Relaxed structures: F-43m BN(110) on P42/nmc Zn3P2(100)

9 cells of BN(110) on 1 of Zn3P2(100), with [1-1-4] along [010]; the film is strained by +4.4% and +4.4% in the plane and −0.8% along its normal. The learned potential PET-MAD placed the film on the substrate, for up to three pairs of terminations. DFT then relaxed up to 6 Å on each side of the interface, with the rest of the substrate held and the rest of the film rigid, and the same atoms of each slab alone.

The strained slab of F-43m BN(110) alone (99 B and 99 N atoms), relaxed in r2SCAN+rVV10:
198
Lattice="7.9961 0 0 0 11.3062 0 0 0 25.6" pbc="T T F"
N 3.368 0.007 6.524
N 6.923 1.262 6.522
N 2.481 2.52 6.526
N 6.035 3.777 6.52
N 1.591 5.031 6.524
N 5.146 6.288 6.522
N 0.702 7.545 6.522
N 4.259 8.801 6.524
N 7.81 10.056 6.521
B 7.988 0.225 6.713
B 3.545 1.483 6.716
B 7.098 2.738 6.71
B 2.655 3.995 6.716
B 6.211 5.252 6.711
B 1.766 6.507 6.715
B 5.324 7.763 6.713
B 0.879 9.02 6.713
B 4.433 10.277 6.713
N 1.088 0.614 7.69
B 5.943 0.917 7.673
N 4.643 1.872 7.693
B 1.502 2.173 7.677
N 0.199 3.125 7.687
B 5.057 3.43 7.672
N 3.754 4.381 7.693
B 0.613 4.684 7.676
N 7.308 5.638 7.69
B 4.166 5.941 7.672
N 2.866 6.895 7.689
B 7.718 7.198 7.673
N 6.419 8.154 7.691
B 3.28 8.453 7.675
N 1.977 9.405 7.69
B 6.833 9.713 7.675
N 5.53 10.664 7.691
B 2.388 10.965 7.673
B 0.168 0.29 9.024
N 6.831 1.232 9.013
B 3.723 1.541 9.025
N 2.393 2.485 9.016
B 7.277 2.802 9.023
N 5.943 3.743 9.015
B 2.832 4.057 9.025
N 1.502 5.004 9.016
B 6.388 5.313 9.024
N 5.054 6.253 9.013
B 1.945 6.574 9.023
N 0.61 7.513 9.013
B 5.5 7.822 9.024
N 4.169 8.767 9.015
B 1.058 9.082 9.024
N 7.722 10.025 9.016
B 4.61 10.338 9.025
N 3.276 11.278 9.013
N 1.065 0.606 10.269
B 5.956 0.921 10.269
N 4.619 1.862 10.269
B 1.513 2.178 10.269
N 0.176 3.118 10.269
B 5.067 3.434 10.269
N 3.73 4.375 10.269
B 0.625 4.69 10.269
N 7.284 5.631 10.269
B 4.179 5.946 10.269
N 2.842 6.887 10.269
B 7.732 7.203 10.269
N 6.395 8.143 10.269
B 3.29 8.459 10.269
N 1.953 9.399 10.269
B 6.844 9.715 10.269
N 5.507 10.656 10.269
B 2.402 10.971 10.269
B 0.181 0.293 11.536
N 6.84 1.234 11.536
B 3.735 1.549 11.536
N 2.397 2.49 11.536
B 7.288 2.806 11.536
N 5.951 3.746 11.536
B 2.846 4.062 11.536
N 1.509 5.003 11.536
B 6.4 5.318 11.536
N 5.063 6.259 11.536
B 1.958 6.574 11.536
N 0.621 7.515 11.536
B 5.511 7.831 11.536
N 4.174 8.771 11.536
B 1.069 9.087 11.536
N 7.728 10.028 11.536
B 4.623 10.343 11.536
N 3.286 11.284 11.536
N 1.065 0.606 12.802
B 5.956 0.921 12.802
N 4.619 1.862 12.802
B 1.513 2.178 12.802
N 0.176 3.118 12.802
B 5.067 3.434 12.802
N 3.73 4.375 12.802
B 0.625 4.69 12.802
N 7.284 5.631 12.802
B 4.179 5.946 12.802
N 2.842 6.887 12.802
B 7.732 7.203 12.802
N 6.395 8.143 12.802
B 3.29 8.459 12.802
N 1.953 9.399 12.802
B 6.844 9.715 12.802
N 5.507 10.656 12.802
B 2.402 10.971 12.802
B 0.181 0.293 14.069
N 6.84 1.234 14.069
B 3.735 1.549 14.069
N 2.397 2.49 14.069
B 7.288 2.806 14.069
N 5.951 3.746 14.069
B 2.846 4.062 14.069
N 1.509 5.003 14.069
B 6.4 5.318 14.069
N 5.063 6.259 14.069
B 1.958 6.574 14.069
N 0.621 7.515 14.069
B 5.511 7.831 14.069
N 4.174 8.771 14.069
B 1.069 9.087 14.069
N 7.728 10.028 14.069
B 4.623 10.343 14.069
N 3.286 11.284 14.069
N 1.065 0.606 15.335
B 5.956 0.921 15.335
N 4.619 1.862 15.335
B 1.513 2.178 15.335
N 0.176 3.118 15.335
B 5.067 3.434 15.335
N 3.73 4.375 15.335
B 0.625 4.69 15.335
N 7.284 5.631 15.335
B 4.179 5.946 15.335
N 2.842 6.887 15.335
B 7.732 7.203 15.335
N 6.395 8.143 15.335
B 3.29 8.459 15.335
N 1.953 9.399 15.335
B 6.844 9.715 15.335
N 5.507 10.656 15.335
B 2.402 10.971 15.335
B 0.172 0.29 16.576
N 6.836 1.233 16.588
B 3.726 1.546 16.576
N 2.394 2.49 16.588
B 7.28 2.803 16.576
N 5.948 3.746 16.588
B 2.837 4.059 16.576
N 1.506 5.002 16.588
B 6.391 5.315 16.576
N 5.059 6.258 16.588
B 1.949 6.572 16.576
N 0.617 7.515 16.588
B 5.503 7.828 16.576
N 4.171 8.771 16.588
B 1.06 9.084 16.576
N 7.725 10.027 16.588
B 4.614 10.34 16.576
N 3.282 11.283 16.588
N 1.095 0.617 17.913
B 5.949 0.92 17.923
N 4.649 1.874 17.913
B 1.507 2.176 17.923
N 0.207 3.13 17.913
B 5.061 3.432 17.923
N 3.76 4.386 17.913
B 0.619 4.689 17.923
N 7.314 5.642 17.913
B 4.173 5.945 17.923
N 2.872 6.899 17.913
B 7.726 7.201 17.923
N 6.426 8.155 17.913
B 3.284 8.457 17.923
N 1.984 9.411 17.913
B 6.838 9.714 17.923
N 5.537 10.667 17.913
B 2.396 10.97 17.923
B 7.986 0.226 18.877
B 3.544 1.482 18.877
B 7.098 2.739 18.877
B 2.655 3.995 18.877
B 6.209 5.251 18.877
B 1.767 6.507 18.877
B 5.321 7.764 18.877
B 0.878 9.02 18.877
B 4.432 10.276 18.877
N 3.373 0.008 19.075
N 6.927 1.265 19.075
N 2.485 2.521 19.075
N 6.038 3.777 19.075
N 1.596 5.033 19.075
N 5.15 6.29 19.075
N 0.708 7.546 19.075
N 4.261 8.802 19.075
N 7.815 10.058 19.075

The interface (99 B, 99 N, 48 P and 72 Zn atoms), relaxed in r2SCAN+rVV10:
318
Lattice="7.9961 0 0 0 11.3062 0 0 0 50.4" pbc="T T F"
P 3.99 2.56 6.872
P 0.003 3.18 6.919
P 4 8.448 6.988
P 0 8.482 6.971
Zn 1.988 7.54 7.399
Zn 6.008 7.536 7.399
Zn 1.491 1.637 7.707
Zn 6.547 1.628 7.728
Zn 2.529 4.128 7.669
Zn 5.471 4.112 7.673
Zn 3.995 10.134 8.513
Zn 0.003 10.111 8.578
Zn 4.008 1.658 9.089
Zn 0.01 4.201 9.119
P 5.988 5.747 9.159
P 2.014 5.752 9.164
Zn 0.001 7.161 9.177
Zn 4.002 7.196 9.226
P 2.012 11.27 9.166
P 5.982 11.266 9.168
Zn 1.729 1.329 11.146
Zn 6.274 1.325 11.147
P 3.996 2.827 11.096
P 7.995 2.925 11.088
Zn 2.301 4.459 11.143
Zn 5.705 4.453 11.141
P 0.005 8.497 11.124
P 4.004 8.492 11.171
Zn 2.005 9.634 11.18
Zn 6.003 9.634 11.183
Zn 3.998 6.86 12.858
Zn 0 6.96 12.86
P 2.03 0 13.089
P 5.967 0 13.089
Zn 3.998 1.656 13.093
Zn 0 3.997 13.145
P 1.969 5.653 13.15
P 6.028 5.653 13.15
Zn 3.998 9.999 13.379
Zn 0 10.1 13.381
Zn 1.738 1.206 15.118
Zn 6.259 1.206 15.118
P 0 2.788 15.118
P 3.998 2.774 15.118
Zn 2.259 4.346 15.118
Zn 5.737 4.346 15.118
Zn 1.973 7.309 15.118
Zn 6.023 7.309 15.118
P 3.998 8.427 15.118
P 0 8.518 15.118
Zn 3.998 9.999 16.858
Zn 0 10.1 16.856
P 2.03 0 17.148
P 5.967 0 17.148
Zn 3.998 1.656 17.143
Zn 0 3.997 17.091
P 1.969 5.653 17.087
P 6.028 5.653 17.087
Zn 3.998 6.86 17.379
Zn 0 6.96 17.377
Zn 1.739 1.307 19.116
Zn 6.257 1.307 19.116
P 0 2.879 19.116
P 3.998 2.865 19.116
Zn 2.261 4.447 19.116
Zn 5.736 4.447 19.116
P 3.998 8.441 19.116
P 0 8.532 19.116
Zn 2.025 9.65 19.116
Zn 5.971 9.65 19.116
Zn 3.998 6.86 20.854
Zn 0 6.96 20.856
P 2.03 0 21.085
P 5.967 0 21.085
Zn 3.998 1.656 21.09
Zn 0 3.997 21.141
P 1.969 5.653 21.146
P 6.028 5.653 21.146
Zn 3.998 9.999 21.375
Zn 0 10.1 21.377
Zn 1.738 1.206 23.114
Zn 6.259 1.206 23.114
P 0 2.788 23.114
P 3.998 2.774 23.114
Zn 2.259 4.346 23.114
Zn 5.737 4.346 23.114
Zn 1.973 7.309 23.114
Zn 6.023 7.309 23.114
P 3.998 8.427 23.114
P 0 8.518 23.114
Zn 7.983 10.157 24.842
Zn 4.184 9.966 24.921
P 2.164 11.279 24.947
P 6.023 5.444 25.128
P 1.86 5.595 25.096
Zn 3.967 1.765 25.209
Zn 0.138 3.81 25.214
P 6.06 0.221 25.3
Zn 4.006 6.578 25.299
Zn 7.855 6.864 25.367
Zn 1.981 9.529 26.682
Zn 1.474 1.041 26.839
P 3.982 8.312 26.766
P 7.876 8.57 26.917
Zn 5.811 9.64 27.005
Zn 6.031 4.226 27.223
Zn 2.541 4.757 27.196
P 4.019 2.941 27.264
Zn 6.226 1.438 27.427
P 0.226 2.862 27.438
Zn 3.546 1.11 28.573
P 1.812 10.865 28.701
Zn 0.134 7.456 28.914
P 6.795 5.6 29.034
Zn 4.631 6.285 28.993
P 2.406 6.581 29.013
Zn 3.301 8.92 29.008
Zn 7.555 10.473 28.969
P 5.303 10.912 29.027
Zn 0.846 4.41 29.148
N 6.011 3.686 31.05
N 1.545 4.883 31.036
B 6.311 5.226 30.972
B 1.895 6.47 30.957
N 0.66 7.564 30.998
N 4.234 8.785 30.974
B 4.577 10.374 31.005
N 3.379 0.027 31.116
N 6.953 1.23 31.088
N 2.498 2.475 31.064
N 5.077 6.294 31.061
N 7.808 10.045 31.065
B 7.085 2.702 31.249
B 5.303 7.751 31.242
B 0.906 9.021 31.242
B 0.033 0.246 31.268
B 3.573 1.459 31.291
B 2.677 3.918 31.278
N 1.105 0.592 32.244
B 5.958 0.879 32.229
N 4.664 1.848 32.247
B 1.499 2.144 32.228
N 0.193 3.09 32.24
B 5.085 3.4 32.212
N 3.757 4.357 32.222
B 0.598 4.644 32.235
N 7.303 5.609 32.205
B 4.149 5.933 32.223
N 2.838 6.855 32.208
B 7.72 7.162 32.195
N 6.399 8.131 32.213
B 3.278 8.428 32.197
N 1.987 9.387 32.217
B 6.814 9.694 32.229
N 5.54 10.639 32.234
B 2.425 10.957 32.224
N 6.838 1.203 33.55
N 2.394 2.461 33.542
N 5.95 3.72 33.539
B 2.833 4.035 33.549
N 1.502 4.975 33.527
B 6.402 5.292 33.506
N 5.054 6.231 33.531
B 1.955 6.549 33.502
N 0.614 7.49 33.515
B 5.49 7.794 33.545
N 4.169 8.742 33.515
B 1.057 9.052 33.546
N 7.724 9.996 33.536
B 4.625 10.319 33.517
B 0.171 0.264 33.558
B 3.733 1.513 33.556
B 7.274 2.775 33.552
N 3.284 11.252 33.551
N 1.066 0.579 34.789
B 5.957 0.894 34.789
N 4.62 1.835 34.789
B 1.515 2.151 34.789
N 0.177 3.091 34.789
B 5.069 3.407 34.789
N 3.731 4.348 34.789
B 0.626 4.663 34.789
N 7.285 5.604 34.789
B 4.18 5.919 34.789
N 2.843 6.86 34.789
B 7.734 7.176 34.789
N 6.397 8.116 34.789
B 3.292 8.432 34.789
N 1.954 9.373 34.789
B 6.845 9.688 34.789
N 5.508 10.629 34.789
B 2.403 10.944 34.789
B 0.182 0.266 36.056
N 6.841 1.207 36.056
B 3.736 1.522 36.056
N 2.399 2.463 36.056
B 7.29 2.779 36.056
N 5.952 3.72 36.056
B 2.847 4.035 36.056
N 1.51 4.976 36.056
B 6.401 5.291 36.056
N 5.064 6.232 36.056
B 1.959 6.548 36.056
N 0.622 7.488 36.056
B 5.513 7.804 36.056
N 4.176 8.745 36.056
B 1.07 9.06 36.056
N 7.729 10.001 36.056
B 4.624 10.316 36.056
N 3.287 11.257 36.056
N 1.066 0.579 37.323
B 5.957 0.894 37.323
N 4.62 1.835 37.323
B 1.515 2.151 37.323
N 0.177 3.091 37.323
B 5.069 3.407 37.323
N 3.731 4.348 37.323
B 0.626 4.663 37.323
N 7.285 5.604 37.323
B 4.18 5.919 37.323
N 2.843 6.86 37.323
B 7.734 7.176 37.323
N 6.397 8.116 37.323
B 3.292 8.432 37.323
N 1.954 9.373 37.323
B 6.845 9.688 37.323
N 5.508 10.629 37.323
B 2.403 10.944 37.323
B 0.182 0.266 38.589
N 6.841 1.207 38.589
B 3.736 1.522 38.589
N 2.399 2.463 38.589
B 7.29 2.779 38.589
N 5.952 3.72 38.589
B 2.847 4.035 38.589
N 1.51 4.976 38.589
B 6.401 5.291 38.589
N 5.064 6.232 38.589
B 1.959 6.548 38.589
N 0.622 7.488 38.589
B 5.513 7.804 38.589
N 4.176 8.745 38.589
B 1.07 9.06 38.589
N 7.729 10.001 38.589
B 4.624 10.316 38.589
N 3.287 11.257 38.589
N 1.066 0.579 39.856
B 5.957 0.894 39.856
N 4.62 1.835 39.856
B 1.515 2.151 39.856
N 0.177 3.091 39.856
B 5.069 3.407 39.856
N 3.731 4.348 39.856
B 0.626 4.663 39.856
N 7.285 5.604 39.856
B 4.18 5.919 39.856
N 2.843 6.86 39.856
B 7.734 7.176 39.856
N 6.397 8.116 39.856
B 3.292 8.432 39.856
N 1.954 9.373 39.856
B 6.845 9.688 39.856
N 5.508 10.629 39.856
B 2.403 10.944 39.856
B 0.173 0.263 41.097
N 6.838 1.206 41.109
B 3.727 1.52 41.097
N 2.395 2.463 41.109
B 7.281 2.776 41.097
N 5.949 3.719 41.109
B 2.839 4.032 41.097
N 1.507 4.975 41.109
B 6.393 5.288 41.097
N 5.061 6.232 41.109
B 1.95 6.545 41.097
N 0.618 7.488 41.109
B 5.504 7.801 41.097
N 4.172 8.744 41.109
B 1.062 9.057 41.097
N 7.726 10 41.109
B 4.616 10.313 41.097
N 3.284 11.257 41.109
N 1.096 0.591 42.433
B 5.951 0.893 42.443
N 4.65 1.847 42.433
B 1.508 2.149 42.443
N 0.208 3.103 42.433
B 5.062 3.405 42.443
N 3.762 4.359 42.433
B 0.62 4.662 42.443
N 7.316 5.615 42.433
B 4.174 5.918 42.443
N 2.873 6.872 42.433
B 7.728 7.174 42.443
N 6.427 8.128 42.433
B 3.285 8.431 42.443
N 1.985 9.384 42.433
B 6.839 9.687 42.443
N 5.539 10.64 42.433
B 2.397 10.943 42.443
B 7.987 0.199 43.397
B 3.545 1.456 43.397
B 7.099 2.712 43.397
B 2.657 3.968 43.397
B 6.21 5.224 43.397
B 1.768 6.481 43.397
B 5.322 7.737 43.397
B 0.88 8.993 43.397
B 4.434 10.249 43.397
N 6.928 1.238 43.596
N 2.486 2.494 43.596
N 6.04 3.75 43.596
N 1.597 5.006 43.596
N 5.151 6.263 43.596
N 0.709 7.519 43.596
N 4.263 8.775 43.596
N 7.817 10.031 43.596
N 3.374 11.288 43.596
